Relaxed crystal structures

Li2FeF5 (C2/c), relaxed in r2SCAN+U:
{"group": "C2/c", "cell": {"a": 9.971, "b": 5.053, "c": 7.14, "beta": 111.62}, "sites": [["Li", "8f", 0.1363, 0.4817, 0.2305], ["Fe", "4a", 0, 0, 0], ["F", "4e", 0, 0.8188, 0.25], ["F", "8f", 0.0821, 0.3247, 0.4507], ["F", "8f", 0.185, 0.1472, 0.1481]]}

LiCoFeF6 (P42nm), relaxed in r2SCAN+U:
{"group": "P4_2nm", "cell": {"a": 4.657, "c": 9.17}, "sites": [["Li", "2a", 0, 0, 0.997], ["Co", "2a", 0, 0, 0.3274], ["Fe", "2a", 0, 0, 0.6617], ["F", "4c", 0.3044, 0.3044, 0.0025], ["F", "4c", 0.3056, 0.3056, 0.322], ["F", "4c", 0.2949, 0.2949, 0.661]]}

CdFeF5 (C2/c), relaxed in r2SCAN+U:
{"group": "C2/c", "cell": {"a": 8.922, "b": 6.449, "c": 7.613, "beta": 115.28}, "sites": [["Cd", "4e", 0, 0.543, 0.25], ["Fe", "4a", 0, 0, 0], ["F", "4e", 0, 0.9237, 0.25], ["F", "8f", -0.0199, 0.297, 0.0256], ["F", "8f", 0.2332, 1.0323, 0.1227]]}

BeFeF5 (C2/c), relaxed in r2SCAN+U:
{"group": "C2/c", "cell": {"a": 6.986, "b": 7.878, "c": 7.318, "beta": 117.2}, "sites": [["Be", "4e", 0, 0.1562, 0.25], ["Fe", "4b", 0, 0.5, 0], ["F", "4e", 0, 0.5778, 0.25], ["F", "8f", 0.1942, 0.0436, 0.386], ["F", "8f", 0.0592, 0.2718, 0.1111]]}

BeFeF5 (C2/c), relaxed in r2SCAN+U:
{"group": "C2/c", "cell": {"a": 7.423, "b": 7.1, "c": 7.395, "beta": 120.61}, "sites": [["Be", "4e", 0, 0.1125, 0.25], ["Fe", "4b", 0, 0.5, 0], ["F", "4e", 0, 0.5785, 0.25], ["F", "8f", 0.1975, -0.0123, 0.3412], ["F", "8f", -0.0134, 0.2399, 0.0721]]}

FeGaF6 (Imma), relaxed in PBE+U:
{"group": "Imma", "cell": {"a": 7.26, "b": 7.38, "c": 10.352}, "sites": [["Ga", "4c", 0.25, 0.25, 0.25], ["Fe", "4a", 0, 0, 0], ["F", "4e", 0, 0.25, 0.9373], ["F", "4e", 0, 0.25, 0.3116], ["F", "16j", 0.1908, 0.0655, 0.1262]]}

LiFeF4 (P-421m), relaxed in PBE+U:
{"group": "P-42_1m", "cell": {"a": 4.714, "c": 6.172}, "sites": [["Li", "2c", 0, 0.5, 0.6152], ["Fe", "2c", 0, 0.5, 0.1368], ["F", "4e", 0.2989, 0.7989, 0.1087], ["F", "4e", 0.3038, 0.8038, 0.6412]]}

Mn2FeF6 (P42/mnm), relaxed in PBE+U:
{"group": "P4_2/mnm", "cell": {"a": 4.924, "c": 10.074}, "sites": [["Fe", "2a", 0, 0, 0], ["Mn", "4e", 0, 0, 0.3329], ["F", "4f", 0.2971, 0.2971, 0], ["F", "8j", 0.3057, 0.3057, 0.3347]]}

LiFeF4 (C2), relaxed in r2SCAN+U:
{"group": "C2", "cell": {"a": 9.818, "b": 4.995, "c": 5.616, "beta": 109.31}, "sites": [["Li", "4c", 0.8581, 0.5, 0.4844], ["Fe", "4c", 0.8767, -0.0302, 0.1787], ["F", "2a", 0, 0.1079, 0], ["F", "2b", 0, 0.1563, 0.5], ["F", "4c", 0.9851, 0.6563, 0.2606], ["F", "4c", 0.761, 0.3054, 0.1265], ["F", "4c", 0.7617, 0.8324, 0.3659]]}
